Relaxed point defects in Sr2Al2O5 (Ima2)

Each is one defect in a periodic cell, named by the atoms that it adds and removes. Nearby atoms may have rearranged, and its site needn't be the most stable one. Unless it was free, the lattice is the bulk crystal's, which may come from another functional.

One interstitial Al atom (Al21O50Sr20, charge +1), loosely relaxed in r2SCAN:
91
Lattice="-7.4335 2.7735 8.1345 7.4335 2.7735 8.1345 -7.4335 8.3206 -2.7115" pbc="T T T"
O -5.309 8.556 -0.126
O -2.031 2.985 0
Al -7.205 8.285 -0.031
O 0.078 1.37 1.305
O -7.368 9.627 1.338
O -7.304 6.906 1.361
O -3.733 7.426 1.729
Sr -1.303 2.685 2.646
O -5.023 4.94 2.602
O -2.454 4.939 2.588
Sr -9.087 8.38 2.73
Al -3.735 6.116 2.77
Sr -5.773 8.41 2.791
Sr -1.681 8.406 2.787
Al -3.733 3.791 3.195
O 0.192 4.179 4.021
O -7.317 6.87 4.044
O -0.139 6.867 4.043
O -7.462 9.678 4.103
O -3.731 6.688 4.384
O -11.167 10.119 4.408
Sr -5.755 5.363 5.345
Sr -1.707 5.359 5.329
O -9.539 8.046 5.338
Al -3.729 2.488 5.406
O 2.1 2.54 5.437
O -5.597 2.8 5.423
O -1.857 2.797 5.428
Al 0.029 2.753 5.449
Al -7.387 8.304 5.419
Al -0.06 8.299 5.417
O -5.351 8.635 5.397
O -2.103 8.626 5.394
Sr -5.837 11.082 5.445
Sr -1.608 11.062 5.445
Sr 1.653 5.627 5.529
Al -11.17 8.716 5.496
Al -3.729 7.986 5.558
Al 3.709 3.214 5.656
O -7.527 4.164 6.75
O 0.064 4.176 6.763
O -7.269 6.94 6.759
O -0.205 6.929 6.763
O -7.587 9.687 6.793
O 0.129 9.682 6.793
O -3.732 7.388 7.192
O -11.161 9.205 7.193
O 3.727 3.763 7.341
O -5.308 11.017 7.936
O -2.157 11.005 7.938
Sr -5.761 2.771 8.048
Sr -1.703 2.755 8.05
O -2.186 5.235 7.982
O -5.313 5.253 7.994
O -9.578 11.327 8.009
Al -7.234 5.535 8.08
Al -0.313 5.535 8.074
O 2.152 5.823 8.096
Sr -9.075 8.162 8.141
Sr 1.619 8.159 8.137
Sr -5.743 8.527 8.079
Sr -1.721 8.533 8.078
Al -7.681 11.061 8.102
Al -3.745 5.986 8.221
Al -11.162 10.635 8.179
Al -3.729 11.67 8.291
Al 3.755 5.215 8.361
O -0.113 4.157 9.424
O -7.178 6.942 9.481
O -0.291 6.928 9.464
O -7.587 9.683 9.494
O -7.514 12.404 9.461
O -3.729 6.602 9.872
O -3.727 12.002 9.986
O 3.718 5.038 10.203
Sr 1.286 5.459 10.748
Al -0.316 8.349 10.824
Al -7.133 8.35 10.83
O -5.304 8.686 10.772
O -2.149 8.68 10.773
Sr -5.644 5.458 10.902
Sr -1.82 5.457 10.915
Sr -5.803 11.157 10.862
Al -3.728 7.967 10.99
O -0.208 6.952 12.144
O -7.427 12.447 12.23
O -3.728 7.327 12.628
O -5.372 10.827 13.476
O -2.126 5.301 13.551
Al -0.047 5.523 13.574
Sr -1.668 8.398 13.637

One interstitial Al atom (Al21O50Sr20, charge +2, atomic moments summing to 0.4 μB), loosely relaxed in r2SCAN:
91
Lattice="-7.4335 2.7735 8.1345 7.4335 2.7735 8.1345 -7.4335 8.3206 -2.7115" pbc="T T T"
Al -7.171 8.272 -0.013
O -5.295 8.563 -0.044
O -1.874 2.798 0.119
O 0.138 1.326 1.326
O -7.275 6.895 1.367
O -7.357 9.664 1.379
O -3.723 7.295 1.738
Sr -1.294 2.684 2.611
Sr -9.005 8.269 2.668
O -4.999 4.86 2.78
O -2.447 4.86 2.779
Al -3.723 6.018 2.827
Sr -5.743 8.349 2.814
Sr -1.703 8.35 2.813
Al -3.722 3.687 3.492
O -7.353 6.865 4.043
O -0.094 6.865 4.042
O -7.541 9.735 4.038
O 0.275 4.137 4.052
O -3.724 6.656 4.426
O -11.157 10.133 4.466
O -4.975 3.171 4.804
O -2.471 3.171 4.805
O -9.501 8.083 5.305
Al 0.316 2.749 5.411
Sr -5.82 5.465 5.368
Sr -1.626 5.465 5.368
Al -7.494 8.325 5.422
Al 0.048 8.325 5.422
O -5.365 8.635 5.373
O -2.083 8.636 5.373
Al -3.723 2.201 5.516
O 2.151 2.484 5.468
Sr 1.716 5.638 5.541
Al -11.157 8.671 5.522
Sr -5.817 11.099 5.496
Sr -1.63 11.099 5.495
Al -3.724 8.001 5.553
Al 3.71 3.233 5.679
O -7.471 4.093 6.7
O 0.024 4.093 6.7
O -7.341 6.931 6.769
O -0.106 6.931 6.768
O -7.622 9.672 6.795
O 0.175 9.672 6.795
O -11.157 9.285 7.148
O -3.723 7.407 7.183
O 3.71 3.879 7.319
O -5.311 5.259 7.976
O -2.136 5.26 7.976
O -5.31 11.005 7.978
O -2.135 11.006 7.978
Sr -5.753 2.785 8.119
Sr -1.695 2.786 8.119
Al -7.303 5.509 8.095
Al -0.143 5.509 8.096
Sr -5.768 8.493 8.062
Sr -1.679 8.493 8.062
Al -7.711 11.045 8.122
O -9.586 11.337 8.091
Al -3.723 5.986 8.186
Sr -9.134 8.101 8.193
Sr 1.687 8.101 8.193
Al -11.157 10.625 8.226
Al 3.711 5.378 8.346
O 1.862 5.572 8.254
Al -3.723 11.652 8.337
O -0.152 4.1 9.461
O -7.175 6.943 9.498
O -0.272 6.943 9.498
O -7.605 9.669 9.501
O -7.523 12.437 9.513
O -3.723 6.604 9.832
O -3.723 11.784 10.091
O 3.711 5.079 10.375
Sr 1.281 5.457 10.745
Sr -5.61 5.448 10.839
Sr -1.837 5.448 10.84
Al -7.117 8.298 10.844
Al -0.33 8.298 10.844
O -5.303 8.654 10.77
O -2.144 8.654 10.77
Sr -5.876 11.042 10.803
Al -3.723 7.947 10.966
O -0.288 6.911 12.187
O -7.339 12.508 12.172
O -3.723 7.27 12.588
O -5.38 10.857 13.439
Al -0.329 5.522 13.546
O -2.164 5.257 13.602
Sr -1.729 8.412 13.675
